Relaxed surfaces of CoFe3As4Li4 (Pban)

Miller indices refer to the conventional cell with roughly a = 10.7 Å, b = 5.5 Å, c = 6.3 Å. A slab's termination, or an adsorbate's site, needn't be the most stable one. Unless it was free, the lattice is the bulk crystal's, which may come from another functional.

A (001) slab (16 As, 4 Co, 12 Fe and 16 Li atoms), relaxed in r2SCAN:
48
Lattice="5.5111 0 0 0 10.6245 0 0 0 24.7955" pbc="T T F"
Li 4.122 1.315 7.182
Li 1.367 3.998 7.182
Li 4.145 6.627 7.182
Li 1.389 9.31 7.182
As 1.36 1.334 7.712
As 4.115 3.979 7.713
As 1.396 6.646 7.713
As 4.151 9.291 7.712
Co 0 0 9.199
Fe 2.756 0 9.238
Fe 2.748 2.653 9.245
Fe 5.504 2.659 9.245
Fe 0 5.312 9.238
Co 2.756 5.312 9.199
Fe 0.007 7.965 9.245
Fe 2.763 7.971 9.245
As 4.146 1.323 10.735
As 1.391 3.989 10.735
As 4.12 6.636 10.735
As 1.365 9.301 10.735
Li 1.345 1.311 11.393
Li 4.1 4.002 11.393
Li 1.411 6.623 11.393
Li 4.166 9.314 11.393
Li 4.166 1.311 13.402
Li 1.411 4.002 13.402
Li 4.1 6.623 13.402
Li 1.345 9.314 13.402
As 1.365 1.323 14.061
As 4.12 3.989 14.061
As 1.391 6.636 14.061
As 4.146 9.301 14.061
Co 0 0 15.597
Fe 2.756 0 15.558
Fe 0.007 2.659 15.55
Fe 2.763 2.653 15.55
Fe 0 5.312 15.558
Co 2.756 5.312 15.596
Fe 2.748 7.971 15.55
Fe 5.504 7.965 15.55
As 4.151 1.334 17.083
As 1.396 3.979 17.083
As 4.115 6.646 17.083
As 1.36 9.291 17.083
Li 1.389 1.315 17.614
Li 4.144 3.998 17.614
Li 1.367 6.627 17.614
Li 4.122 9.31 17.614
